Orthorhombic InPd4Bi3 from first principles

InPd4Bi3 was modelled from InPd4Sb3 (Imm2; itself a constructed crystal) by replacing Sb by Bi.

r2SCAN: meta-GGA DFT (our DFT code), gave the structure
HSE06: hybrid DFT (our DFT code), relaxed for itself
PBEsol: plane-wave DFT (our DFT code), relaxed for itself

Computing times, on virtual CPUs of a shared AMD EPYC server
Method | k-points | One run
r2SCAN (our DFT code) | 10×10×10 | 3.2 min on 2 CPUs
PBEsol (our DFT code) | 10×10×10 | 3.8 min on 1 CPU
r2SCAN+SOC (our DFT code) | 10×10×10 | 2.9 min on 6 CPUs
HSE06 (our DFT code) | 8×8×8 | 80 s on 16 CPUs
PBEsol+DMFT (w2dynamics) | 8×8×8 | not given
One run is the wall time to compute the 8-atom cell from scratch, at fixed geometry with those k-points, plus any analysis of its bands, orbitals and charges, which differs between methods. DMFT's k-points and times are for primitive cells, which can have fewer atoms, and one run covers its bands and all the iterations of its loop.

HSE06 tends to make a metal's bands too wide and its moments too large, so a GGA is often nearer to measurement. The density of states is a broadened average over interpolated bands, and can be 20% or more from the value at the Fermi level itself.

Property | Method and value
Formation energy (eV/atom) | r2SCAN gives −0.344, HSE06 gives −0.486, PBEsol gives −0.342
Volume per atom (Å³) | r2SCAN gives 21.91, HSE06 gives 21.74, PBEsol gives 21.43
Bulk modulus (GPa) | r2SCAN gives 100, PBEsol gives 105
Density of states within 0.4 eV of E_F (states/eV per atom) | r2SCAN gives 0.47, HSE06 gives 0.37, PBEsol gives 0.50
Shear modulus (GPa) | r2SCAN gives 23, PBEsol gives 25
Debye temperature from elasticity (K) | r2SCAN gives 172, PBEsol gives 179

It has no band gap in r2SCAN, and the states at the Fermi level are mainly Bi p and Pd d. It has none in HSE06 either. N12 in the program VASP has no result, as its relaxation didn't settle in 14 steps. Dynamical mean-field theory (PBEsol+DMFT in w2dynamics; U = 5.1 eV and J = 0.7 eV on Pd d) describes the paramagnet at 600 K. Such results depend on U and J. The paramagnet is a Fermi liquid. It has a mass enhancement of 1.0 and no large unscreened d moment.

At 0 K, PBEsol finds no imaginary vibration at the zone centre.

Orthorhombic, Imm2 (No. 44), with a = 4.227 Å, b = 11.511 Å, c = 7.206 Å
Pd 4d (0, 0.1251, 0.017), 4d (0, 0.3780, 0.003)
In 2a (0, 0, 0.347)
Bi 2b (0, 1/2, 0.346), 4d (0, 0.2495, 0.675)